Relaxed point defects in Te3Ca4As2Zn4Se2 (P-3m1)

Each is one defect in a periodic cell, named by the atoms that it adds and removes. Nearby atoms may have rearranged, and its site needn't be the most stable one. Unless it was free, the lattice is the bulk crystal's, which may come from another functional.

One Te vacancy (As14Ca28Se14Te20Zn28, net moment 1 μB), relaxed in r2SCAN+rVV10:
104
Lattice="-8.4625 -7.3287 0 2.1156 -10.9931 0 -2.1156 -3.6644 24.6847" pbc="T T T"
Te -4.233 -14.663 0.017
Te -6.352 -10.996 0.004
Te -2.116 -10.993 0.007
Te -8.457 -7.327 0.017
Te -4.235 -7.324 0.017
Te -0.001 -7.323 0.004
Te -2.11 -3.667 0.004
Ca -6.362 -15.873 1.875
Ca -4.236 -12.203 1.913
Ca -0.008 -12.224 1.913
Ca -6.344 -8.566 1.875
Ca -2.103 -8.552 1.913
Ca -4.218 -4.875 1.875
Ca 0 -4.886 1.924
Te -6.327 -13.487 3.831
Te -2.152 -13.478 3.832
Te 0.054 -9.783 3.832
Te -8.429 -9.729 3.831
Te -4.249 -9.72 3.832
Te -2.17 -6.1 3.831
Ca -6.366 -18.336 5.819
Ca -4.235 -14.636 5.818
Ca -6.342 -11.001 5.771
Ca -2.116 -10.994 5.765
Ca -4.211 -7.338 5.818
Ca -0.009 -7.329 5.771
Ca -2.112 -3.657 5.771
As -6.342 -15.884 7.515
As -4.231 -12.213 7.528
As -0.003 -12.215 7.528
As -2.115 -8.553 7.528
As -6.346 -8.544 7.515
As -4.239 -4.889 7.515
As -0.001 -4.886 7.519
Zn -6.35 -13.436 8.225
Zn -2.118 -13.437 8.228
Zn -8.463 -9.775 8.226
Zn -4.232 -9.771 8.228
Zn 0 -9.773 8.228
Zn -6.348 -6.108 8.238
Zn -2.114 -6.106 8.225
Zn -6.344 -15.881 10.181
Zn -8.462 -12.215 10.162
Zn -4.233 -12.218 10.173
Zn 0.004 -12.215 10.173
Zn -6.346 -8.547 10.181
Zn -2.117 -8.547 10.173
Zn -4.234 -4.887 10.181
Se -4.231 -17.1 10.773
Se -6.349 -13.44 10.76
Se -2.115 -13.438 10.761
Se -8.458 -9.772 10.761
Se -4.233 -9.772 10.761
Se 0.002 -9.77 10.761
Se -2.117 -6.104 10.76
Se -6.347 -15.879 13.904
Se -8.462 -12.214 13.902
Se -4.232 -12.214 13.903
Se 0 -12.214 13.902
Se -6.347 -8.55 13.904
Se -2.116 -8.55 13.902
Se -4.231 -4.885 13.904
Zn -4.231 -17.1 14.529
Zn -6.347 -13.436 14.528
Zn -2.116 -13.435 14.528
Zn -8.463 -9.772 14.528
Zn -4.231 -9.771 14.528
Zn -0.001 -9.771 14.528
Zn -2.115 -6.107 14.528
Zn -6.346 -15.878 16.454
Zn -8.462 -12.214 16.453
Zn -4.23 -12.214 16.453
Zn 0.001 -12.214 16.453
Zn -6.346 -8.549 16.454
Zn -2.115 -8.549 16.453
Zn -4.23 -4.885 16.454
As -8.462 -17.1 17.148
As -4.231 -17.099 17.149
As -6.346 -13.435 17.149
As -2.115 -13.435 17.149
As -8.462 -9.771 17.148
As -4.23 -9.771 17.148
As -2.115 -6.107 17.148
Ca -6.347 -18.322 18.905
Ca -8.461 -14.657 18.905
Ca -4.231 -14.657 18.906
Ca -6.347 -10.992 18.905
Ca -2.116 -10.993 18.905
Ca -4.231 -7.327 18.905
Ca -2.115 -3.664 18.905
Te -8.464 -19.544 20.854
Te -6.346 -15.881 20.856
Te -2.114 -15.877 20.856
Te -8.461 -12.215 20.854
Te -4.233 -12.214 20.856
Te -6.347 -8.548 20.854
Te -2.115 -8.55 20.852
Ca -8.464 -17.101 22.742
Ca -4.228 -17.098 22.747
Ca -6.347 -13.439 22.747
Ca -2.119 -13.434 22.747
Ca -8.462 -9.771 22.74
Ca -4.231 -9.769 22.742
Ca -2.114 -6.108 22.742
